Relaxed point defects in ZrScBe2Si2 (P-3m1)

Each is one defect in a periodic cell, named by the atoms that it adds and removes. Nearby atoms may have rearranged, and its site needn't be the most stable one. Unless it was free, the lattice is the bulk crystal's, which may come from another functional.

One Sc vacancy (Be18Sc8Si18Zr9), relaxed in r2SCAN:
53
Lattice="5.608 -3.2378 -7.3143 0 6.4756 -7.3143 5.608 3.2378 7.3143" pbc="T T T"
Zr 5.608 3.238 -14.584
Si 5.608 -1.083 -9.151
Si 3.732 2.155 -9.168
Si 7.484 2.155 -9.168
Si 1.866 5.398 -9.151
Si 5.608 5.404 -9.168
Si 9.35 5.398 -9.151
Be 5.608 1.075 -9.116
Be 3.735 4.319 -9.116
Be 7.481 4.319 -9.116
Zr 5.608 3.238 -7.358
Be 5.608 -1.075 -5.512
Si 5.608 1.083 -5.477
Be 3.739 2.159 -5.54
Be 7.477 2.159 -5.54
Si 3.742 4.315 -5.477
Si 7.474 4.315 -5.477
Be 1.873 5.394 -5.512
Be 5.608 5.396 -5.54
Be 9.343 5.394 -5.512
Sc 3.717 0.038 -3.657
Sc 7.499 0.038 -3.657
Sc 1.891 3.2 -3.657
Sc 5.608 3.238 -3.66
Sc 9.325 3.2 -3.657
Sc 3.783 6.476 -3.657
Sc 7.433 6.476 -3.657
Be 1.869 1.079 -1.775
Be 5.608 1.077 -1.768
Be 9.347 1.079 -1.775
Si 3.74 2.159 -1.831
Si 7.476 2.159 -1.831
Be 3.737 4.318 -1.768
Be 7.479 4.318 -1.768
Si 5.608 5.395 -1.831
Be 5.608 7.555 -1.775
Zr 3.74 0.002 0
Zr 7.476 0.002 0
Zr 1.871 3.238 0
Zr 5.608 3.238 0
Zr 9.345 3.238 0
Zr 3.74 6.474 0
Zr 7.476 6.474 0
Si 5.608 1.081 1.831
Be 3.737 2.157 1.768
Be 7.479 2.157 1.768
Si 3.74 4.316 1.831
Si 7.476 4.316 1.831
Be 5.608 5.399 1.768
Si 1.876 1.083 1.854
Si 9.34 1.083 1.854
Si 5.608 7.547 1.854
Sc 5.608 3.238 3.66

One Zr vacancy (Be18Sc9Si18Zr8), relaxed in r2SCAN:
53
Lattice="5.608 -3.2378 -7.3143 0 6.4756 -7.3143 5.608 3.2378 7.3143" pbc="T T T"
Sc 5.608 3.238 -11.062
Si 3.749 2.165 -9.193
Si 7.467 2.165 -9.193
Si 5.608 5.384 -9.193
Si 5.608 -1.071 -9.06
Be 5.608 1.079 -9.134
Be 3.739 4.317 -9.134
Be 7.477 4.317 -9.134
Si 1.877 5.392 -9.06
Si 9.339 5.392 -9.06
Zr 3.699 0.068 -7.314
Zr 1.909 3.17 -7.314
Zr 5.608 3.238 -7.311
Be 5.608 -1.086 -5.61
Be 1.864 5.4 -5.61
Be 9.352 5.4 -5.61
Si 5.608 1.076 -5.474
Be 3.734 2.156 -5.527
Be 7.482 2.156 -5.527
Si 3.736 4.319 -5.474
Si 7.48 4.319 -5.474
Be 5.608 5.401 -5.527
Sc 3.722 -0.03 -3.657
Sc 7.494 -0.03 -3.657
Sc 1.835 3.238 -3.657
Sc 5.608 3.238 -3.657
Sc 9.381 3.238 -3.657
Sc 3.722 6.505 -3.657
Sc 7.494 6.505 -3.657
Be 5.608 1.074 -1.787
Si 3.736 2.157 -1.84
Si 7.48 2.157 -1.84
Be 3.734 4.32 -1.787
Be 7.482 4.32 -1.787
Si 5.608 5.399 -1.84
Be 1.864 1.076 -1.704
Be 9.352 1.076 -1.704
Be 5.608 7.561 -1.704
Zr 3.817 0 0
Zr 7.399 0 0
Zr 5.608 3.238 -0.003
Zr 1.909 3.306 0
Zr 3.699 6.407 0
Si 1.877 1.084 1.746
Si 9.339 1.084 1.746
Si 5.608 7.546 1.746
Be 3.739 2.159 1.819
Be 7.477 2.159 1.819
Be 5.608 5.396 1.819
Si 5.608 1.091 1.879
Si 3.749 4.311 1.879
Si 7.467 4.311 1.879
Sc 5.608 3.238 3.748

One Be vacancy (Be17Sc9Si18Zr9), relaxed in r2SCAN:
53
Lattice="5.608 -3.2378 -7.3143 0 6.4756 -7.3143 5.608 3.2378 7.3143" pbc="T T T"
Sc 5.608 3.216 -10.975
Si 5.608 -1.079 -9.119
Be 5.608 1.073 -9.081
Si 3.74 2.157 -9.148
Si 7.476 2.157 -9.148
Be 3.743 4.319 -9.102
Be 7.473 4.319 -9.102
Si 1.868 5.398 -9.148
Si 5.608 5.396 -9.14
Si 9.348 5.398 -9.148
Zr 5.608 3.226 -7.296
Zr 3.729 6.481 -7.296
Zr 7.487 6.481 -7.296
Si 5.608 1.006 -5.499
Be 3.755 2.15 -5.525
Be 7.461 2.15 -5.525
Si 3.733 4.314 -5.472
Si 7.483 4.314 -5.472
Be 1.87 5.414 -5.525
Be 5.608 5.396 -5.525
Be 9.346 5.414 -5.525
Sc 3.719 0.011 -3.661
Sc 7.497 0.011 -3.661
Sc 1.866 3.236 -3.654
Sc 5.608 3.211 -3.677
Sc 9.35 3.236 -3.654
Sc 3.715 6.489 -3.677
Sc 7.5 6.489 -3.677
Si 5.608 5.396 -1.866
Be 1.864 1.082 -1.767
Be 5.608 1.075 -1.788
Be 9.352 1.082 -1.767
Si 3.737 2.159 -1.834
Si 7.479 2.159 -1.834
Be 3.743 4.319 -1.795
Be 7.473 4.319 -1.795
Be 5.608 7.55 -1.795
Zr 5.608 3.242 -0.001
Zr 1.893 3.251 0.01
Zr 9.323 3.251 0.01
Zr 3.742 6.474 -0.001
Zr 7.474 6.474 -0.001
Zr 5.608 9.686 0.01
Si 1.806 1.116 1.815
Si 5.608 1.085 1.843
Si 9.41 1.116 1.815
Be 3.724 2.149 1.789
Be 7.492 2.149 1.789
Si 3.742 4.319 1.842
Si 7.474 4.319 1.842
Be 5.608 5.396 1.784
Si 5.608 7.551 1.842
Sc 5.608 3.242 3.66

One Si vacancy (Be18Sc9Si17Zr9), relaxed in r2SCAN:
53
Lattice="5.608 -3.2378 -7.3143 0 6.4756 -7.3143 5.608 3.2378 7.3143" pbc="T T T"
Sc 5.608 3.18 -10.986
Si 3.753 2.188 -9.155
Si 7.463 2.188 -9.155
Si 1.902 5.394 -9.155
Si 9.314 5.394 -9.155
Si 5.608 -1.079 -9.149
Be 5.608 1.073 -9.098
Be 3.816 4.362 -9.072
Be 7.4 4.362 -9.072
Zr 1.878 3.243 -7.321
Zr 5.608 3.191 -7.294
Zr 9.338 3.243 -7.321
Be 5.608 5.396 -5.582
Be 5.608 -1.079 -5.521
Si 5.608 1.067 -5.456
Be 3.738 2.157 -5.534
Be 7.478 2.157 -5.534
Si 3.741 4.318 -5.475
Si 7.475 4.318 -5.475
Be 1.868 5.397 -5.534
Be 9.348 5.397 -5.534
Sc 3.689 0.029 -3.672
Sc 7.527 0.029 -3.672
Sc 1.864 3.235 -3.65
Sc 5.608 3.23 -3.653
Sc 9.352 3.235 -3.65
Sc 3.732 6.479 -3.653
Sc 7.484 6.479 -3.653
Be 5.608 0.99 -1.758
Be 1.864 1.082 -1.784
Be 9.352 1.082 -1.784
Si 3.756 2.131 -1.841
Si 7.46 2.131 -1.841
Be 3.732 4.313 -1.799
Be 7.484 4.313 -1.799
Si 5.608 5.396 -1.842
Be 5.608 7.563 -1.799
Zr 3.698 0.024 0.021
Zr 7.518 0.024 0.021
Zr 1.874 3.24 -0.002
Zr 5.608 3.228 -0.007
Zr 9.342 3.24 -0.002
Zr 5.608 9.708 -0.002
Si 5.608 1.076 1.839
Be 3.737 2.16 1.78
Be 7.479 2.16 1.78
Si 3.746 4.321 1.826
Si 7.47 4.321 1.826
Be 5.608 5.396 1.759
Si 5.608 7.546 1.826
Si 1.858 1.086 1.858
Si 9.358 1.086 1.858
Sc 5.608 3.244 3.664
